Relaxed structures: Pnnm PtGe2(010) on P21/c ZrO2(11-1)

5 cells of PtGe2(010) on 2 of ZrO2(11-1), with [10-1] along [101]; the film is strained by +4.8% and +0.3% in the plane and −1.9% along its normal. The learned potential PET-MAD placed the film on the substrate, for up to three pairs of terminations. DFT then relaxed up to 6 Å on each side of the interface, with the rest of the substrate held and the rest of the film rigid, and the same atoms of each slab alone.

The strained slab of Pnnm PtGe2(010) alone (40 Ge and 20 Pt atoms), relaxed in r2SCAN+rVV10:
60
Lattice="6.7735 0 0 -0.2732 13.1328 0 0 0 24" pbc="T T F"
Ge 4.864 10.764 6.738
Ge 0.685 5.707 6.829
Ge 6.199 8.231 6.977
Ge 3.928 0.195 7.375
Ge 1.959 2.862 7.39
Pt 6.422 3.691 7.745
Pt 5.096 6.157 7.705
Pt 3.846 8.656 7.712
Pt 2.588 11.113 7.732
Pt 1.548 0.478 7.779
Ge -0.007 11.578 8.248
Ge 5.948 1.29 8.304
Ge 4.049 3.915 8.264
Ge 2.645 6.478 8.251
Ge 1.374 9.04 8.288
Ge 6.148 6.457 9.915
Ge 4.796 9.067 9.938
Ge 2.291 1.184 10.023
Ge 0.748 3.868 9.958
Ge 3.459 11.651 9.969
Pt 4.731 0.736 10.55
Pt 3.172 3.448 10.58
Pt 1.809 6.061 10.612
Pt 0.459 8.626 10.606
Pt 5.894 11.215 10.624
Ge 0.362 0.297 11.378
Ge 5.648 2.953 11.371
Ge 4.273 5.591 11.368
Ge 2.906 8.21 11.373
Ge 1.526 10.817 11.371
Ge 3.716 0.318 12.897
Ge 2.307 2.944 12.897
Ge 0.897 5.571 12.897
Ge 6.262 8.197 12.897
Ge 4.852 10.824 12.897
Pt 1.292 0.761 13.672
Pt 6.656 3.387 13.672
Pt 5.247 6.014 13.672
Pt 3.837 8.64 13.672
Pt 2.428 11.267 13.672
Ge 5.61 1.176 14.342
Ge 4.201 3.802 14.342
Ge 2.791 6.429 14.342
Ge 1.382 9.056 14.342
Ge -0.027 11.682 14.342
Ge 2.289 1.209 15.973
Ge 0.88 3.836 15.973
Ge 6.244 6.463 15.973
Ge 4.834 9.089 15.973
Ge 3.425 11.716 15.973
Pt 4.723 0.781 16.616
Pt 3.314 3.408 16.616
Pt 1.905 6.035 16.616
Pt 0.495 8.661 16.616
Pt 5.86 11.288 16.616
Ge 0.306 0.342 17.261
Ge 5.67 2.969 17.261
Ge 4.261 5.595 17.261
Ge 2.852 8.222 17.261
Ge 1.443 10.848 17.261
